Relaxed structures from a DFT study of an ordered monolayer of the alkyne C6H10 (R-C≡CH → RCC* + ½ H2, R = butyl) on bare Mo(110)

They can include metastable forms, forms that only their symmetry keeps from distorting, and reference structures, such as a clean host or a free molecule. Many lattices were held, and may come from another functional. Learned potentials proposed many of the starting structures, and made any amorphous part.

A slab (6 C, 9 H and 12 Mo atoms), relaxed in rev-vdW-DF2 with the first 6 atoms held:
27
Lattice="0.9076 5.1342 0 -3.6304 2.5671 0 0 0 36" pbc="T T F"
Mo -1.815 1.284 1
Mo -2.723 3.851 1
Mo 0 3.851 1
Mo 0 0 3.223
Mo -0.908 2.567 3.223
Mo -1.815 5.134 3.223
Mo -2.721 3.86 5.444
Mo -0.914 6.413 5.445
Mo -0.001 3.852 5.462
Mo -0.006 0.012 7.625
Mo -0.92 2.57 7.624
Mo -1.785 5.115 7.748
C 0.524 3.481 8.93
C -0.576 4.253 9.332
H -0.6 1.205 10.843
C -0.845 4.512 10.807
H -1.832 4.981 10.932
H -0.874 3.539 11.337
H -2.405 7.475 11.324
C 0.239 5.401 11.43
C -0.032 5.724 12.901
H 0.305 2.382 12.981
H -1.004 6.247 12.982
C 0.161 1.439 13.535
H -2.504 3.475 13.528
H -0.148 4.783 13.47
H -0.074 1.696 14.58

A slab (6 C, 9 H and 12 Mo atoms), relaxed in rev-vdW-DF2 with the first 6 atoms held:
27
Lattice="0.9076 5.1342 0 -3.6304 2.5671 0 0 0 36" pbc="T T F"
Mo -1.815 1.284 1
Mo -2.723 3.851 1
Mo 0 3.851 1
Mo 0 0 3.223
Mo -0.908 2.567 3.223
Mo -1.815 5.134 3.223
Mo -2.718 3.854 5.448
Mo -0.911 6.407 5.441
Mo -0.001 3.849 5.461
Mo -3.616 2.568 7.627
Mo -0.903 2.559 7.624
Mo -1.844 5.159 7.747
C -0.526 4.227 8.933
C 0.548 3.415 9.328
C -2.842 5.667 10.797
H -2.653 4.582 10.889
H -0.751 6.222 10.858
H -2.762 2.377 11.374
H -0.137 3.321 11.363
C -1.672 6.42 11.438
H -1.334 4.903 12.932
C -1.48 6 12.898
H -0.265 1.344 13.067
H -2.411 6.198 13.461
C -1.213 1.553 13.59
H -1.348 2.647 13.609
H -1.104 1.213 14.632

A slab (6 C, 9 H and 12 Mo atoms), relaxed in rev-vdW-DF2 with the first 6 atoms held:
27
Lattice="0.9076 5.1342 0 -3.6304 2.5671 0 0 0 36" pbc="T T F"
Mo -1.815 1.284 1
Mo -2.723 3.851 1
Mo 0 3.851 1
Mo 0 0 3.223
Mo -0.908 2.567 3.223
Mo -1.815 5.134 3.223
Mo -2.73 3.844 5.444
Mo 0.002 3.858 5.447
Mo -1.815 1.284 5.462
Mo -0.912 2.58 7.633
Mo -1.822 5.139 7.617
Mo -3.595 2.556 7.746
C -1.287 0.912 8.944
C -1.502 6.786 9.333
H 0.574 4.462 10.761
C -1.961 6.941 10.775
H -2.497 2.779 11.155
H -1.655 4.842 11.206
C -1.564 5.813 11.732
H -0.502 5.912 12.024
H 0.125 3.1 12.648
C -2.457 5.8 12.974
H -2.151 3.714 13.534
H -2.417 6.791 13.463
C -2.096 4.717 13.989
H -1.072 4.851 14.372
H -2.783 4.731 14.851

A slab (12 C, 18 H and 28 Mo atoms), relaxed in rev-vdW-DF2 with the first 14 atoms held:
58
Lattice="-9.076 2.5671 0 -0.9076 -5.1342 0 0 0 36" pbc="T T F"
Mo -2.723 -3.851 1
Mo -9.076 -1.284 1
Mo -6.353 -1.284 1
Mo -3.63 -1.284 1
Mo -0.908 -1.284 1
Mo -7.261 1.283 1
Mo -4.538 1.284 1
Mo -7.261 -2.567 3.223
Mo -4.538 -2.567 3.223
Mo -1.815 -2.567 3.223
Mo -8.168 0 3.223
Mo -5.446 0 3.223
Mo -2.723 0 3.223
Mo 0 0 3.223
Mo -6.36 -1.269 5.43
Mo -3.638 -1.3 5.436
Mo -2.724 -3.854 5.46
Mo -5.445 -3.847 5.471
Mo -9.083 -1.294 5.464
Mo -0.902 -1.27 5.458
Mo -7.265 1.29 5.476
Mo -7.247 -2.573 7.631
Mo -1.83 -2.559 7.623
Mo -4.552 -2.53 7.639
Mo -8.186 0.008 7.642
Mo -2.737 0.02 7.629
Mo -5.41 -0.047 7.661
Mo -9.046 2.541 7.803
C -6.673 0.88 8.925
C -2.206 -4.211 8.989
C -3.333 -3.425 9.228
C -7.785 1.64 9.336
H -4.813 -2.363 10.386
C -3.9 -2.974 10.561
H -2.449 -1.385 10.708
C -8.054 1.816 10.823
H -8.944 -1.158 10.986
H -9.142 1.781 11.009
H -4.24 -3.864 11.126
H -7.338 -1.898 11.078
C -2.897 -2.151 11.374
C -8.39 -2.02 11.405
H -7.597 0.961 11.352
H -2.062 -2.806 11.692
H -4.341 -0.798 12.229
C -3.53 -1.465 12.584
H -2.017 0.096 12.766
C -8.46 -2.022 12.936
H -4.015 -2.221 13.23
H -7.873 -2.878 13.317
H -9.505 -2.208 13.25
H -6.918 -0.518 13.28
H -8.574 0.13 13.283
C -2.516 -0.66 13.397
C -7.958 -0.732 13.581
H -1.73 -1.316 13.808
H -2.991 -0.136 14.24
H -7.981 -0.796 14.68

A slab (12 C, 18 H and 28 Mo atoms), relaxed in rev-vdW-DF2 with the first 14 atoms held:
58
Lattice="0 7.7012 0 -6.3532 2.5671 0 0 0 36" pbc="T T F"
Mo -1.815 1.284 1
Mo -5.446 3.851 1
Mo -2.723 3.851 1
Mo 0 3.851 1
Mo -3.63 6.418 1
Mo -0.908 6.418 1
Mo -4.538 8.985 1
Mo 0 0 3.223
Mo -3.63 2.567 3.223
Mo -0.908 2.567 3.223
Mo -4.538 5.134 3.223
Mo -1.815 5.134 3.223
Mo -5.446 7.701 3.223
Mo -2.723 7.701 3.223
Mo -2.744 3.821 5.422
Mo -5.445 3.866 5.434
Mo -3.608 6.438 5.423
Mo -0.918 6.403 5.44
Mo -1.788 1.27 5.492
Mo -6.348 6.419 5.476
Mo -4.562 8.991 5.498
Mo -4.535 5.118 7.571
Mo -1.77 5.124 7.601
Mo -3.601 2.586 7.658
Mo -0.968 2.587 7.687
Mo -5.427 7.685 7.681
Mo -2.794 7.721 7.666
Mo -6.282 10.234 7.789
C -1.561 6.785 8.944
C -5.974 4.35 8.958
C -4.833 3.592 9.275
C -0.454 5.985 9.285
H -2.828 1.902 10.314
H -2.224 3.557 10.3
H -4.354 8.141 10.548
H -5.149 6.567 10.567
C -4.339 3.408 10.706
C -0.153 5.676 10.746
C -2.914 2.877 10.839
C -5.168 7.571 11.035
H -0.977 5.043 11.128
H -5.036 2.736 11.239
H -4.419 4.386 11.216
H -0.229 6.621 11.32
H -1.06 1.066 11.848
H -0.312 2.664 11.762
C -1.042 2.061 12.324
C -2.428 2.705 12.278
H -2.711 7.37 12.312
H -3.481 5.781 12.443
C -4.877 7.455 12.533
H -3.149 2.091 12.845
H -2.403 3.691 12.782
C -3.518 6.817 12.817
H -5.678 6.873 13.023
H -4.921 8.465 12.985
H -0.672 1.942 13.356
H -3.293 6.79 13.895

A slab (12 C, 18 H and 28 Mo atoms), relaxed in rev-vdW-DF2 with the first 14 atoms held:
58
Lattice="4.538 10.2683 0 -3.6304 2.5671 0 0 0 36" pbc="T T F"
Mo -1.815 1.284 1
Mo -2.723 3.851 1
Mo 0 3.851 1
Mo -0.908 6.418 1
Mo 1.815 6.418 1
Mo 0.908 8.985 1
Mo 3.63 8.985 1
Mo 0 0 3.223
Mo -0.908 2.567 3.223
Mo -1.815 5.134 3.223
Mo 0.908 5.134 3.223
Mo 0 7.701 3.223
Mo 2.723 7.701 3.223
Mo 1.815 10.268 3.223
Mo -2.721 3.848 5.399
Mo 1.804 6.4 5.445
Mo 0.913 9.004 5.448
Mo -1.813 1.296 5.497
Mo 0.001 3.836 5.492
Mo -0.898 6.421 5.463
Mo 3.619 8.983 5.46
Mo -0.906 2.566 7.588
Mo 0.029 7.68 7.639
Mo 2.689 7.729 7.624
Mo 0.014 0.042 7.667
Mo -1.82 5.092 7.651
Mo 0.975 5.09 7.757
Mo 1.752 10.322 7.756
C -0.355 6.006 8.937
C 3.074 9.399 8.939
C -1.454 6.779 9.33
C 0.509 11.149 9.327
H -0.17 3.52 10.536
C 1.795 4.371 10.798
H 1.334 9.823 10.771
C 0.812 10.789 10.775
H 1.446 5.403 10.971
H -2.582 4.916 11.058
H 2.38 7.662 11.147
C 0.695 3.387 11.216
H 1.538 11.524 11.173
H -0.938 6.778 11.429
C 3.223 8.125 11.7
H 2.888 9.134 11.996
H -1.761 2.75 12.37
H 0.206 8.844 12.616
C 0.234 3.571 12.661
H -0.11 4.614 12.8
H -0.566 1.556 12.929
C -0.101 9.854 12.942
C -0.892 2.605 13.034
H 1.091 3.436 13.348
H 1.475 6.728 13.415
H 0.775 10.283 13.465
C 2.354 7.173 13.911
H -1.232 2.753 14.071
H 2.054 8.162 14.294
H 2.605 6.54 14.776

A slab (6 C, 9 H and 16 Mo atoms), relaxed in rev-vdW-DF2 with the first 8 atoms held:
31
Lattice="5.4456 0 0 -1.8152 5.1342 0 0 0 36" pbc="T T F"
Mo 0.908 1.284 1
Mo 3.63 1.284 1
Mo 0 3.851 1
Mo 2.723 3.851 1
Mo 0 0 3.223
Mo 2.723 0 3.223
Mo -0.908 2.567 3.223
Mo 1.815 2.567 3.223
Mo -0.006 3.854 5.403
Mo 0.912 1.282 5.493
Mo 3.629 1.283 5.456
Mo 2.723 3.849 5.492
Mo -0.888 2.58 7.641
Mo 1.781 2.59 7.631
Mo -1.78 5.106 7.696
Mo 0.9 5.114 7.652
C 4.184 0.899 8.965
C 3.054 1.689 9.198
H 1.498 2.645 10.346
C 2.486 2.165 10.522
H 3.75 3.91 10.492
H 2.282 1.284 11.161
C 3.396 3.169 11.237
H 4.299 2.649 11.611
H 1.763 4.364 11.971
H 0.223 0.605 12.217
C 2.69 3.909 12.371
C 3.568 5 12.985
H 2.37 3.192 13.15
H -0.948 4.576 13.402
H 4.864 0.402 13.795

A slab (6 C, 9 H and 16 Mo atoms), relaxed in rev-vdW-DF2 with the first 8 atoms held:
31
Lattice="-5.4456 0 0 -0.9076 -5.1342 0 0 0 36" pbc="T T F"
Mo -5.446 -3.851 1
Mo -2.723 -3.851 1
Mo -3.63 -1.284 1
Mo -0.908 -1.284 1
Mo -4.538 -2.567 3.223
Mo -1.815 -2.567 3.223
Mo -2.723 0 3.223
Mo 0 0 3.223
Mo -2.731 -3.872 5.445
Mo -5.448 -3.833 5.439
Mo -3.63 -1.286 5.49
Mo -0.908 -1.284 5.463
Mo -3.639 -5.107 7.65
Mo -1.836 -2.553 7.641
Mo -0.005 -0.012 7.632
Mo -4.517 -2.624 7.689
C -0.347 -1.678 8.968
C -1.478 -0.893 9.222
H -3.832 -4.948 10.4
H -3.251 -2.394 10.428
C -2.123 -0.568 10.557
C -2.737 -1.807 11.218
H -1.376 -0.083 11.216
H -1.931 -2.456 11.61
H -4.506 -0.785 11.888
H -4.967 -3.257 12.041
C -3.75 -1.474 12.311
C -4.446 -2.722 12.854
H -3.258 -0.924 13.134
H -3.72 -3.422 13.301
H -5.191 -2.472 13.626

A slab (6 C, 9 H and 16 Mo atoms), relaxed in rev-vdW-DF2 with the first 8 atoms held:
31
Lattice="3.6304 5.1342 0 -3.6304 2.5671 0 0 0 36" pbc="T T F"
Mo -1.815 1.284 1
Mo 0.908 1.284 1
Mo 0 3.851 1
Mo 2.723 3.851 1
Mo 0 0 3.223
Mo -0.908 2.567 3.223
Mo 1.815 2.567 3.223
Mo 0.908 5.134 3.223
Mo 0 3.855 5.401
Mo -1.817 1.287 5.454
Mo 0.911 1.288 5.485
Mo 2.718 3.845 5.489
Mo -0.882 2.582 7.628
Mo 1.782 2.591 7.582
Mo 0.903 5.11 7.647
Mo 0.048 7.664 7.764
C -1.269 0.908 8.933
C -2.356 1.693 9.332
H -2.423 4.146 10.443
C -2.619 2.028 10.796
H -0.941 3.386 11.043
H -0.076 7.162 10.98
C -2.042 3.399 11.17
H 1.461 6.381 11.441
H 1.38 3.419 12.148
C -2.406 3.855 12.582
H 0.123 1.275 12.689
H -0.774 5.281 12.845
C 1.755 2.69 12.887
H -2.016 3.134 13.324
H 1.448 3.035 13.887
